Relaxed structures: amorphous Bi70Pb20Ti10 oxide

A learned potential made each cell by melting and quenching, and DFT then relaxed it at 0 K.

A cell of the glass, with its volume free (Bi28O58Pb8Ti4), relaxed in r2SCAN+rVV10:
98
Lattice="12.3932 0 0 0 12.3932 0 0 0 12.3932" pbc="T T T"
Pb 4.813 9.448 0.15
O 0.856 1.41 0.365
Bi 11.536 7.895 0.451
O 10.348 0.819 0.64
Pb 0.435 4.097 0.783
Pb 6.727 3.332 1.016
Bi 8.177 9.132 0.99
O 8.27 4.947 1.114
O 2.638 3.585 1.289
Bi 4.42 5.999 1.291
O 0.129 6.242 1.636
O 9.832 7.642 1.694
Bi 8.73 0.207 1.82
O 0.149 11.561 1.91
O 3.812 1.158 2.074
O 5.73 7.47 2.194
O 4.436 10.275 2.18
O 2.858 7.543 2.437
Bi 11.886 1.179 2.535
O 5.443 4.386 2.456
Bi 9.92 5.648 2.598
O 12.342 8.77 2.588
O 7.895 2.001 2.744
O 11.771 3.635 2.871
Bi 5.115 12.205 3.027
Bi 3.439 3.026 3.257
Pb 1.303 10.403 3.316
O 10.027 12.375 3.386
Bi 0.994 6.966 3.461
O 1.526 2.005 3.621
Pb 4.417 8.597 3.618
O 1.663 4.742 3.953
O 8.45 6.333 3.974
Pb 10.419 9.158 3.987
O 11.091 6.893 4.179
O 5.402 1.778 4.303
Ti 0.401 3.51 4.392
Bi 6.524 5.748 4.44
Ti 7.143 2.162 4.51
O 3.927 11.643 4.679
O 11.874 1.41 4.863
O 12.056 10.619 4.887
O 7.247 3.866 5.137
Bi 1.598 0.803 5.694
O 11.831 4.476 5.698
Bi 10.755 12.217 5.674
O 7.656 1.006 5.764
Bi 10.167 6.337 6.081
O 1.604 2.898 6.176
O 10.239 8.511 6.323
O 6.902 6.63 6.384
Bi 4.816 11.664 6.64
Bi 1.129 5.086 6.896
O 0.086 0.032 7.154
O 3.396 0.669 7.307
O 11.951 6.683 7.396
O 3.587 10.111 7.369
O 9.844 1.051 7.717
Bi 5.96 2.805 7.748
Bi 11.863 9.058 7.699
Bi 3.544 8.024 7.783
Bi 8.117 12.311 7.786
Ti 7.385 6.22 8.067
O 9.129 6.514 8.422
O 6.805 4.533 8.609
O 2.948 5.482 8.715
O 1.657 8.266 8.7
O 7.079 1.42 8.838
Bi 2.579 2.243 8.767
O 0.557 4.339 8.81
O 10.571 10.688 8.779
Pb 11.436 0.46 9.037
O 6.443 7.177 9.231
O 5.255 11.571 9.19
O 4.554 2.802 9.313
Bi 11.063 6.074 9.558
O 11.158 8.232 9.593
O 4.054 8.102 9.832
Bi 3.268 11.148 9.797
Bi 9.187 9.519 10.002
O 8.193 11.547 9.97
Ti 1.825 5.001 10.071
Bi 4.951 5.742 10.067
O 2.367 0.641 10.154
O 0.613 6.334 10.701
O 2.212 3.391 10.821
Bi 2.08 7.977 10.825
Bi 6.382 12.252 10.898
O 3.045 6.113 11.345
Bi 8.167 5.856 11.587
O 10.348 6.391 11.726
O 4.177 11.445 11.702
O 7.6 7.834 11.911
O 5.883 5.441 12.06
O 9.828 9.74 12.092
Pb 12.071 11.921 12.186
Bi 2.88 1.772 12.339
O 6.763 10.538 12.297

A cell of the glass, with its volume free (Bi28O58Pb8Ti4), relaxed in r2SCAN+rVV10:
98
Lattice="12.1384 0 0 0 12.1384 0 0 0 12.1384" pbc="T T T"
Pb 6.178 3.538 0.275
Bi 6.684 8.779 0.336
O 4.704 9.345 0.632
O 9.395 4.483 0.741
O 10.848 1.087 0.843
O 1.012 3.176 1.012
Pb 2.864 1.8 1.094
Pb 3.554 7.486 1.064
O 7.035 10.84 1.139
O 6.837 1.51 1.189
Pb 0.714 5.381 1.384
O 1.693 8.474 1.643
Bi 8.623 0.301 2.218
O 9.014 7.087 2.232
Bi 11.684 2.145 2.439
O 1.259 0.935 2.831
Bi 9.023 4.97 2.864
O 6.762 8.783 2.906
Bi 2.231 9.981 2.994
O 11.21 5.111 3.079
Bi 5.555 10.523 3.107
O 3.537 2.4 3.31
O 8.546 2.232 3.392
Pb 11.517 7.878 3.405
O 3.965 8.966 3.528
O 10.523 0.46 3.573
Ti 8.304 8.122 3.716
O 7.528 11.584 3.91
O 9.761 9.166 3.977
Ti 2.35 1.526 4.317
Bi 6.265 2.001 4.371
O 8.085 6.415 4.527
O 1.056 9.131 4.545
O 6.56 4.021 4.95
Bi 11.727 11.388 4.933
O 3.067 12.098 4.939
Bi 9.633 1.963 5.23
O 0.401 1.274 5.28
Pb 11.724 4.84 5.318
O 9.51 4.253 5.38
O 5.543 10.511 5.366
O 7.631 8.752 5.545
O 11.434 6.997 5.585
O 2.323 2.623 5.9
Ti 7.638 5.208 5.877
O 7.705 1.401 5.966
Bi 5.57 8.222 5.961
Bi 7.822 10.958 6.021
O 9.969 11.59 6.084
O 5.056 1.845 6.168
Pb 1.984 7.98 6.338
Pb 4.229 3.937 6.525
O 6.284 6.212 6.621
Bi 4.245 11.794 6.686
Ti 1.253 1.521 6.998
O 2.975 9.959 7.121
O 8.891 6.25 7.224
O 0.408 11.777 7.187
Bi 10.289 7.929 7.292
O 7.73 4.054 7.549
O 2.635 0.728 7.96
O 0.14 2.506 8.016
O 0.568 8.742 7.963
O 6.083 8.706 7.994
Bi 10.461 0.355 8.348
Bi 6.944 2.206 8.26
Bi 9.783 4.499 8.27
O 3.83 7.137 8.414
O 8.722 11.162 8.538
O 5.094 3.425 8.593
Bi 1.451 10.608 8.593
O 11.107 6.562 8.697
Bi 7.104 6.84 8.78
O 9.086 2.256 8.962
O 2.558 3.454 9.157
O 8.747 8.185 9.206
O 1.412 5.647 9.586
Bi 4.49 8.812 9.642
O 11.431 11.008 9.747
Bi 3.89 2.005 9.796
Bi 0.624 3.224 10.034
Bi 3.508 5.705 9.956
O 8.905 4.929 10.141
Bi 0.414 7.387 10.087
Bi 8.916 10.085 10.286
O 11.096 1.444 10.36
O 6.842 2.372 10.622
O 5.763 7.44 10.649
O 6.769 10.068 10.674
O 1.63 1.401 10.772
O 2.857 7.575 10.971
Bi 9.106 2.258 11.159
O 8.487 0.152 11.262
Bi 0.038 0.064 11.52
Bi 6.405 0.057 11.709
O 4.109 3.107 11.703
O 11.607 6.066 11.718
Bi 9.485 6.215 11.755

A cell of the glass, with its volume free (Bi28O58Pb8Ti4), relaxed in r2SCAN+rVV10:
98
Lattice="11.925 0 0 0 11.925 0 0 0 11.925" pbc="T T T"
Pb 1.417 2.048 0.157
Pb 3.284 10.815 0.222
Bi 5.893 8.459 0.347
O 6.565 6.187 0.394
Bi 11.267 10.391 0.503
O 5.44 3.46 0.569
O 9.608 4.31 0.604
Bi 6.916 11.918 0.601
O 1.363 9.693 0.661
Pb 1.237 7.445 0.83
Bi 9.193 6.987 0.877
O 11.015 8.102 0.899
Bi 4.375 5.226 0.986
O 7.862 8.724 1.134
O 11.308 2.202 1.199
O 2.477 0.521 1.4
Bi 7.65 3.73 1.56
O 5.115 10.681 1.612
O 3.062 3.552 1.774
O 0.281 4.923 1.853
Ti 10.797 3.877 2.028
Bi 4.273 1.757 2.114
O 8.743 2.043 2.299
O 5.011 8.153 2.694
O 7.296 11.092 2.896
O 9.413 4.884 3.189
Ti 5.543 9.822 3.285
O 6.172 2.377 3.422
O 9.942 11.739 3.357
Bi 1.79 4.372 3.647
Bi 9.022 9.663 3.58
O 11.261 3.121 3.791
Pb 7.027 6.642 3.833
Bi 8.013 0.879 3.923
Bi 11.721 0.925 3.851
O 1.784 6.528 3.853
O 3.358 1.794 4.082
O 4.069 4.96 4.165
O 6.967 8.953 4.294
O 4.374 10.471 4.427
O 11.315 8.973 4.705
Bi 11.012 6.846 4.85
Bi 3.756 7.023 4.766
Bi 9.258 3.676 4.909
O 8.919 7.483 5.13
O 1.328 11.498 5.143
Pb 5.165 3.283 5.185
O 7.208 4.618 5.27
O 8.688 10.501 5.531
Bi 3.256 0.258 5.56
O 10.714 1.197 5.743
Pb 1.388 9.188 5.686
O 1.194 4.484 5.896
O 5.938 6.782 5.885
O 10.156 4.965 6.311
Bi 7.81 8.643 6.575
O 2.315 1.99 6.738
O 0.145 7.094 6.711
Bi 10.57 10.897 6.738
O 2.906 6.713 6.788
Ti 6.742 5.451 6.99
Ti 1.342 5.666 7.136
Bi 0.114 2.354 7.389
Bi 8.285 1.633 7.528
O 9.695 8.989 7.735
O 7.669 3.898 7.83
O 7.924 6.569 7.809
O 0.707 9.497 7.968
O 0.05 0.342 8.122
O 9.142 11.686 8.181
O 5.385 5.307 8.27
Bi 9.649 4.821 8.379
O 0.025 5.064 8.516
Bi 3.233 2.357 8.575
O 9.932 2.61 8.572
O 2.539 4.97 8.601
O 3.194 0.248 8.94
Bi 11.401 7.997 8.922
O 6.807 1.217 8.966
Bi 3.923 6.656 8.981
Pb 5.376 11.323 9.282
O 1.32 2.569 9.389
Bi 1.126 11.147 9.484
Pb 8.757 10.061 9.875
O 5.947 7.712 10.005
Bi 7.201 6.076 10.182
Bi 1.283 4.936 10.334
O 1.203 7.114 10.339
O 11.121 9.8 10.33
Bi 6.058 2.761 10.402
O 8.992 7.171 10.698
O 3.605 5.373 10.931
O 5.216 0.913 11.08
O 6.499 10.365 11.143
O 0.051 0.313 11.252
Bi 10.031 1.723 11.314
O 7.774 2.453 11.624
O 9.074 11.765 11.649

A cell of the glass, with its volume free (Bi28O58Pb8Ti4), relaxed in r2SCAN+rVV10:
98
Lattice="12.0268 0 0 0 12.0268 0 0 0 12.0268" pbc="T T T"
O 4.152 0.74 0.219
O 8.857 2.295 0.249
O 6.815 11.83 0.286
Pb 9.755 6.454 0.518
O 1.552 5.492 0.73
Bi 11.505 10.421 0.709
O 0.804 0.007 1.078
O 9.57 11.706 1.12
Bi 2.164 3.552 1.339
O 6.816 7.764 1.413
Bi 7.901 9.676 1.616
O 6.197 2.52 1.729
O 0.012 2.836 1.707
O 7.087 5.091 1.711
Bi 5.509 0.499 1.81
O 4.225 4.598 2.021
Bi 9.276 1.389 2.598
Ti 5.815 4.068 2.793
O 9.549 8.835 2.804
Bi 0.972 0.787 3.008
O 7.61 0.206 3.118
Bi 7.511 6.682 3.256
Bi 11.444 7.809 3.385
O 11.022 0.275 3.523
O 1.887 4.237 3.451
Bi 3.217 5.947 3.608
O 6.892 9.123 3.685
O 5.531 5.979 3.804
Pb 3.247 9.589 3.902
O 1.744 11.156 4.224
O 7.512 4.489 4.269
O 5.199 3.335 4.388
O 10.246 6.564 4.58
Bi 9.394 10.462 4.586
O 1.135 6.741 4.733
Bi 0.108 4.771 4.789
O 11.413 9.355 4.793
O 9.072 1.633 5.026
Pb 6.774 1.074 5.217
O 4.871 10.205 5.288
Ti 6.549 9.268 5.422
O 3.485 5.191 5.603
Bi 9.051 3.896 5.75
Bi 5.867 4.957 5.781
O 7.462 11.022 5.799
O 8.575 8.832 5.853
O 0.815 3.063 6.018
O 6.079 7.562 5.963
O 2.515 9.11 6.016
Bi 10.998 1.155 6.117
Pb 3.175 2.911 6.11
Bi 0.641 10.287 6.296
O 10.266 11.175 6.607
O 7.355 3.126 6.741
Bi 9.852 7.319 6.666
O 0.021 5.472 6.921
O 8.413 5.7 6.925
Bi 1.767 6.992 7.044
O 0.162 8.435 7.297
O 10.244 2.697 7.405
Bi 4.014 10.245 7.355
O 6.272 9.603 7.654
Bi 8.202 10.734 7.866
O 7.234 0.669 8.112
O 0.489 1.131 8.128
O 5.154 3.079 8.077
Bi 0.282 3.424 8.117
O 2.501 3.792 8.158
Bi 6.091 7.531 8.204
O 4.019 8.299 8.232
Ti 6.865 2.425 8.459
O 8.508 8.061 8.758
O 1.975 10.388 8.847
O 3.334 1.035 9.248
Pb 9.316 5.22 9.293
O 7.945 3.518 9.536
O 1.505 7.463 9.474
Bi 3.755 3.028 9.719
Bi 11.785 8.769 9.748
Bi 1.413 0.222 9.819
O 6.093 1.913 10.314
O 7.935 10.332 10.261
Pb 3 8.85 10.418
O 6.233 8.206 10.464
Ti 8.033 8.499 10.469
Pb 5.228 11.852 10.545
Bi 0.758 5.446 10.785
O 10.891 11.17 10.852
O 1.338 2.998 11.05
O 8.138 6.272 10.996
O 11.261 7.018 10.978
Bi 8.85 0.118 11.149
O 10.863 4.434 11.323
O 0.966 9.459 11.375
Bi 7.14 3.3 11.709
Bi 11.385 2.417 11.78
Pb 5.951 6.403 12
O 9.151 8.676 12.001

A cell of the glass, with its volume free (Bi28O58Pb8Ti4), relaxed in r2SCAN+rVV10:
98
Lattice="12.0167 0 0 0 12.0167 0 0 0 12.0167" pbc="T T T"
Bi 3.282 3.67 0.124
O 5.047 5.41 0.446
Bi 0.927 8.022 0.354
O 3.111 1.606 0.525
Ti 7.654 1.372 0.605
O 5.239 8.177 0.797
Bi 6.305 10.124 0.835
Pb 10.294 10.7 0.807
O 6.693 2.88 1.109
O 8.494 5.041 1.065
Bi 1.15 0.501 1.245
O 0.327 9.869 1.246
O 4.533 11.15 1.22
O 9.343 2.05 1.645
O 0.186 2.432 1.576
O 2.302 6.861 1.58
Pb 9.173 7.135 1.66
O 7.692 11.957 1.865
O 11.364 6.822 2.025
Bi 4.405 6.803 2.207
O 11.368 0.014 2.471
Bi 4.344 0.88 2.513
Bi 0.469 5.065 2.459
Bi 8.193 3.785 2.77
O 6.637 9.864 3.021
O 2.261 0.43 3.056
O 9.556 9.97 3.189
O 6.444 5.026 3.439
Bi 10.928 1.86 3.527
O 10.632 4.428 3.469
O 3.964 8.617 3.535
Ti 8.193 11.05 3.548
O 6.079 2.278 3.745
O 3.733 4.186 3.724
O 8.663 6.52 3.711
Pb 11.699 10.319 4.027
O 8.993 0.621 4.271
O 1.134 5.729 4.366
O 4.817 11.857 4.404
Ti 5.35 3.818 4.537
Pb 2.07 8.12 4.63
O 1.128 2.781 4.729
Bi 5.396 9.686 4.725
Ti 7.163 6.135 4.878
Pb 10.444 6.034 5.03
O 11.596 0.398 5.252
O 6.579 7.76 5.277
O 7.707 10.585 5.317
Bi 2.428 4.348 5.413
Pb 1.937 0.814 5.468
Bi 6.145 1.246 5.679
O 7.164 3.209 5.745
O 5.537 5.322 5.71
O 4.473 2.632 5.928
O 3.268 6.957 6.101
O 8.343 5.628 6.211
Bi 9.717 0.206 6.328
O 10.54 10.021 6.274
Bi 8.729 8.799 6.362
O 1.788 9.731 6.483
O 9.726 2.348 6.885
Bi 11.694 3.287 7.185
Bi 5.099 6.568 7.381
O 1.423 2.032 7.54
Bi 7.927 3.788 7.587
Bi 3.37 10.36 7.689
Bi 1.926 6.975 8.035
O 7.701 9.662 8.063
O 0.487 5.158 8.175
O 9.844 7.888 8.215
Pb 11.866 9.752 8.192
O 6.446 2.017 8.348
O 3.485 5.502 8.283
O 11.447 0.036 8.377
O 6.038 4.728 8.441
Bi 4.5 3.193 8.629
O 3.577 8.438 8.608
O 2.031 10.978 9.169
Bi 6.292 0.05 9.35
O 11.432 2.845 9.318
Bi 0.957 1.182 9.44
O 4.281 0.546 9.486
Pb 9.595 0.317 9.662
Bi 8.589 8.603 9.663
Bi 0.486 4.93 10.243
O 9.905 10.12 10.244
O 1.823 6.654 10.266
O 2.023 3.497 10.393
O 5.044 9.987 10.581
O 4.914 3.277 10.796
Bi 4.183 7.927 10.784
Bi 3.366 11.285 11.122
O 8.575 2.125 11.192
O 6.664 0.306 11.448
O 11.044 0.721 11.394
Bi 6.662 4.439 11.568
O 2.644 9.094 11.579
Bi 10.539 2.72 11.998

A cell of the glass, with its volume free (Bi28O58Pb8Ti4), relaxed in r2SCAN+rVV10:
98
Lattice="12.2488 0 0 0 12.2488 0 0 0 12.2488" pbc="T T T"
O 4.448 0.042 0.003
O 1.361 3.05 0.208
O 12.128 0.323 0.292
O 10.627 9.873 0.44
Bi 8.909 6.201 0.525
O 1.499 7.194 0.473
Bi 9.52 11.895 0.454
O 6.679 6.325 0.696
Pb 6.232 1.051 0.845
O 7.433 11.396 0.751
O 3.718 4.685 1.167
O 5.578 9.17 1.195
O 1.065 10.488 1.304
Bi 10.062 3 1.379
Pb 3.54 10.617 1.54
Bi 6.022 4.553 1.653
O 8.517 4.376 1.758
Pb 11.714 8.371 1.752
O 11.607 4.414 1.923
Bi 3.246 6.698 1.92
Ti 0.673 12.202 2.072
O 9.501 7.203 2.303
O 2.398 0.404 2.439
Bi 1.206 3.485 2.457
Bi 6.804 10.233 2.553
O 12.123 1.683 2.689
O 5.591 11.989 2.879
O 1.761 5.677 3.018
O 5.078 6.018 3.107
O 9.586 0.769 3.495
O 12.028 11.533 3.497
Pb 4.01 1.113 3.788
O 5.316 9.319 3.971
Ti 11.197 0.967 4.203
Bi 8.498 7.749 4.15
O 2.995 7.443 4.421
Bi 10.971 5.605 4.506
O 9.219 10.088 4.644
O 0.952 4.135 4.82
Bi 5.077 7.373 4.799
O 8.687 5.685 4.888
Ti 2.011 5.876 4.929
O 10.46 7.705 4.893
O 10.828 2.571 5.145
Bi 11.433 9.951 5.281
Bi 8.696 11.997 5.372
O 1.069 1.264 5.547
O 3.75 11.962 5.528
O 0.61 6.677 5.715
O 10.774 12.048 5.805
Bi 5.562 10.696 5.987
O 3.31 5.209 6.066
Bi 0.107 3.09 6.427
O 7.246 8.75 6.384
O 1.278 10.477 6.43
Pb 5.132 4.007 6.508
O 10.861 5.018 6.614
O 4.387 9.019 6.632
Bi 2.135 0.059 6.891
O 6.34 5.822 6.939
Bi 8.486 5.168 6.996
Bi 2.347 8.627 7.192
O 10.587 9.262 7.219
Ti 8.714 9.137 7.435
O 8.435 11.027 7.361
Pb 11.408 7.076 7.702
O 9.023 7.079 7.753
O 5.557 11.35 8.026
Pb 5.864 7.743 8.143
O 3.538 7.029 8.521
O 4.536 4.057 8.651
Bi 2.595 4.951 8.656
O 2.61 9.607 9.052
O 8.047 9.262 9.179
Bi 7.294 11.324 9.333
O 7.927 3.89 9.401
O 1.922 3.022 9.687
O 0.952 7.225 9.914
Pb 6.194 5.037 10.11
Bi 9.281 2.501 10.151
Bi 3.921 11.496 10.301
Bi 2.886 7.926 10.476
O 5.772 10.212 10.534
O 1.719 0.217 10.561
O 3.022 5.346 10.739
O 9.47 11.195 10.696
Bi 0.486 1.95 10.843
Bi 9.929 9.064 10.796
Bi 0.688 10.771 11.451
Bi 3.457 3.419 11.597
O 10.32 3.697 11.565
Bi 0.354 5.905 11.55
Bi 6.199 8.362 11.637
O 2.848 10.117 11.578
O 8.404 1.488 11.745
O 5.781 3.747 11.792
O 8.279 8.425 11.988
O 11.038 7.239 12.093
